Relaxed structures: Fm-3m Cs2GeF6(111) on F-43m SiC(111)A

1 cell of Cs2GeF6(111) on 4 of SiC(111)A, with [1-10] along [10-1]; the film is strained by −1.5% and −1.5% in the plane and +1.4% along its normal. The learned potential PET-MAD placed the film on the substrate, for up to three pairs of terminations. DFT then relaxed up to 6 Å on each side of the interface, with the rest of the substrate held and the rest of the film rigid, and the same atoms of each slab alone.

The interface (36 C, 8 Cs, 24 F, 4 Ge and 36 Si atoms), relaxed in r2SCAN+rVV10:
108
Lattice="6.1523 0 0 3.0762 5.3281 0 0 0 56" pbc="T T F"
Si 6.153 1.778 7.118
C 6.152 0.112 8.03
C 4.71 2.61 8.033
C 7.595 2.611 8.03
C 3.075 0.001 8.173
Si 3.076 3.552 8.383
Si 1.622 0.84 8.731
Si 4.528 0.838 8.731
Si 6.153 3.652 8.732
C 3.078 3.552 10.432
C 1.529 0.894 10.606
C 4.625 0.893 10.607
C 6.153 3.541 10.607
Si 3.077 1.789 11.172
Si 6.153 1.775 11.205
Si 4.603 4.433 11.171
Si 7.703 4.432 11.172
C 3.076 1.776 13.067
C 6.152 1.776 13.067
C 4.614 4.44 13.067
C 7.69 4.44 13.067
Si 0 0 13.694
Si 3.076 0 13.694
Si 1.538 2.664 13.694
Si 4.614 2.664 13.694
C 0 0 15.578
C 3.076 0 15.578
C 1.538 2.664 15.578
C 4.614 2.664 15.578
Si 1.538 0.888 16.206
Si 4.614 0.888 16.206
Si 3.076 3.552 16.206
Si 6.152 3.552 16.206
C 1.538 0.888 18.09
C 4.614 0.888 18.09
C 3.076 3.552 18.09
C 6.152 3.552 18.09
Si 3.076 1.776 18.718
Si 6.152 1.776 18.718
Si 4.614 4.44 18.718
Si 7.69 4.44 18.718
C 3.076 1.776 20.602
C 6.152 1.776 20.602
C 4.614 4.44 20.602
C 7.69 4.44 20.602
Si 0 0 21.229
Si 3.076 0 21.229
Si 1.538 2.664 21.229
Si 4.614 2.664 21.229
C 0 0 23.113
C 3.076 0 23.113
C 1.538 2.664 23.113
C 4.614 2.664 23.113
Si 1.538 0.888 23.736
Si 4.616 0.888 23.736
Si 3.077 3.554 23.736
Si 6.153 3.552 23.751
C 1.541 0.889 25.631
C 4.622 0.889 25.631
C 3.082 3.558 25.631
C 6.157 3.555 25.612
Si 3.082 1.779 26.186
Si 6.159 1.766 26.291
Si 7.708 4.45 26.291
Si 4.609 4.45 26.291
C 3.086 1.782 28.132
C 6.163 1.789 28.172
C 4.63 4.443 28.173
C 7.699 4.445 28.173
Si 4.675 2.699 28.435
Si 7.65 2.701 28.43
Si 6.165 5.275 28.43
Cs 0.033 0.019 30.692
F 3.112 0.309 30.888
F 1.823 2.541 30.888
F 4.401 2.541 30.862
Ge 3.121 1.802 31.92
F 1.867 1.078 32.986
F 4.398 1.081 32.963
F 3.135 3.269 32.962
Cs 6.209 3.585 33.254
Cs 3.166 1.83 35.788
F 7.548 4.266 36.049
F 6.161 2.144 36.052
F 5.018 4.405 36.05
Ge 6.243 3.606 37.108
F 7.468 2.805 38.164
F 4.937 2.946 38.165
F 6.322 5.067 38.164
Cs 0.09 0.054 38.427
Cs 6.242 3.606 40.961
F 1.395 0.714 41.223
F 5.018 0.853 41.224
F 3.084 3.92 41.225
Ge 0.09 0.053 42.281
F 6.322 1.515 43.337
F 4.392 4.581 43.338
F 8.013 4.722 43.338
Cs 3.166 1.83 43.6
Cs 0.089 0.054 46.132
F 3.161 0.358 46.468
F 1.888 2.567 46.468
F 4.438 2.567 46.466
Ge 3.164 1.83 47.526
F 1.877 1.089 48.545
F 4.451 1.089 48.543
F 3.164 3.316 48.544
Cs 6.244 3.61 48.81

The strained slab of Fm-3m Cs2GeF6(111) alone (8 Cs, 24 F and 4 Ge atoms), relaxed in r2SCAN+rVV10:
36
Lattice="6.1523 0 0 3.0762 5.3281 0 0 0 32" pbc="T T F"
Cs 0.279 0.168 6.884
F 3.349 0.462 7.152
F 2.066 2.691 7.152
F 4.639 2.687 7.155
Ge 3.35 1.948 8.171
F 2.073 1.212 9.227
F 4.623 1.208 9.232
F 3.348 3.419 9.23
Cs 6.427 3.723 9.562
Cs 3.354 1.945 12.095
F 6.348 2.26 12.358
F 7.735 4.381 12.356
F 5.206 4.52 12.357
Ge 6.43 3.721 13.414
F 7.656 2.921 14.471
F 5.125 3.061 14.472
F 6.51 5.183 14.47
Cs 0.277 0.17 14.733
Cs 6.43 3.721 17.268
F 1.583 0.829 17.529
F 5.206 0.968 17.53
F 3.272 4.036 17.531
Ge 0.278 0.169 18.587
F 6.51 1.631 19.644
F 4.58 4.697 19.644
F 8.201 4.837 19.645
Cs 3.353 1.946 19.906
Cs 0.276 0.17 22.439
F 3.349 0.474 22.775
F 2.076 2.683 22.774
F 4.626 2.682 22.773
Ge 3.352 1.946 23.832
F 4.638 1.204 24.85
F 2.064 1.205 24.852
F 3.351 3.432 24.85
Cs 6.432 3.725 25.116

The interface (36 C, 8 Cs, 24 F, 4 Ge and 36 Si atoms), relaxed in r2SCAN+rVV10:
108
Lattice="6.1523 0 0 3.0762 5.3281 0 0 0 56" pbc="T T F"
C 0.022 0.015 6.85
C 3.051 0.016 6.855
C 1.537 2.641 6.857
Si 1.536 0.891 7.288
Si 4.613 0.68 7.37
Si 2.904 3.654 7.363
Si 6.324 3.655 7.366
C 1.538 0.887 9.269
C 4.614 0.91 9.266
C 3.096 3.541 9.265
C 6.133 3.54 9.266
Si 3.063 1.768 9.872
Si 6.165 1.768 9.872
Si 7.691 4.439 9.876
Si 4.614 4.454 9.872
C 3.076 1.776 11.761
C 6.152 1.776 11.761
C 4.614 4.44 11.761
C 7.69 4.44 11.761
Si 0 0 12.389
Si 3.076 0 12.389
Si 1.538 2.664 12.389
Si 4.614 2.664 12.389
C 0 0 14.273
C 3.076 0 14.273
C 1.538 2.664 14.273
C 4.614 2.664 14.273
Si 1.538 0.888 14.901
Si 4.614 0.888 14.901
Si 3.076 3.552 14.901
Si 6.152 3.552 14.901
C 1.538 0.888 16.784
C 4.614 0.888 16.784
C 3.076 3.552 16.784
C 6.152 3.552 16.784
Si 3.076 1.776 17.412
Si 6.152 1.776 17.412
Si 4.614 4.44 17.412
Si 7.69 4.44 17.412
C 3.076 1.776 19.296
C 6.152 1.776 19.296
C 4.614 4.44 19.296
C 7.69 4.44 19.296
Si 0 0 19.924
Si 3.076 0 19.924
Si 1.538 2.664 19.924
Si 4.614 2.664 19.924
C 0 0 21.808
C 3.076 0 21.808
C 1.538 2.664 21.808
C 4.614 2.664 21.808
Si 1.538 0.888 22.436
Si 4.614 0.888 22.436
Si 3.076 3.552 22.436
Si 6.152 3.552 22.436
C 1.538 0.904 24.322
C 4.615 0.885 24.345
C 3.061 3.541 24.322
C 6.167 3.541 24.322
Si 4.614 4.438 24.817
Si 3.076 1.774 24.991
Si 6.152 1.774 24.992
Si 7.69 4.435 24.989
C 4.614 4.437 26.597
C 3.064 1.781 26.936
C 6.165 1.781 26.938
C 7.691 4.415 26.937
Si 4.614 2.706 27.413
Si 3.114 5.3 27.398
Si 6.115 5.3 27.395
Si 1.538 2.658 27.799
C 4.614 4.434 28.254
Cs 1.612 0.908 31.117
F 4.689 1.223 31.13
F 3.397 3.438 31.24
F 5.977 3.442 31.24
Ge 4.688 2.667 32.219
F 3.427 1.888 33.266
F 5.952 1.89 33.265
F 4.687 4.094 33.34
Cs 7.765 4.418 33.589
Cs 4.689 2.624 36.111
F 7.683 2.938 36.375
F 9.071 5.059 36.373
F 6.541 5.198 36.374
Ge 7.765 4.399 37.431
F 4.769 0.533 38.487
F 2.839 3.599 38.488
F 6.46 3.739 38.488
Cs 1.612 0.848 38.75
Cs 7.765 4.4 41.285
F 2.918 1.507 41.546
F 6.541 1.646 41.547
F 4.607 4.714 41.548
Ge 1.613 0.847 42.604
F 2.839 0.047 43.661
F 0.308 0.187 43.662
F 1.693 2.309 43.66
Cs 4.689 2.624 43.923
Cs 1.611 0.848 46.455
F 4.684 1.152 46.791
F 3.411 3.361 46.791
F 5.961 3.361 46.79
Ge 4.687 2.624 47.849
F 3.399 1.883 48.868
F 5.973 1.882 48.867
F 4.686 4.11 48.867
Cs 7.767 4.403 49.133
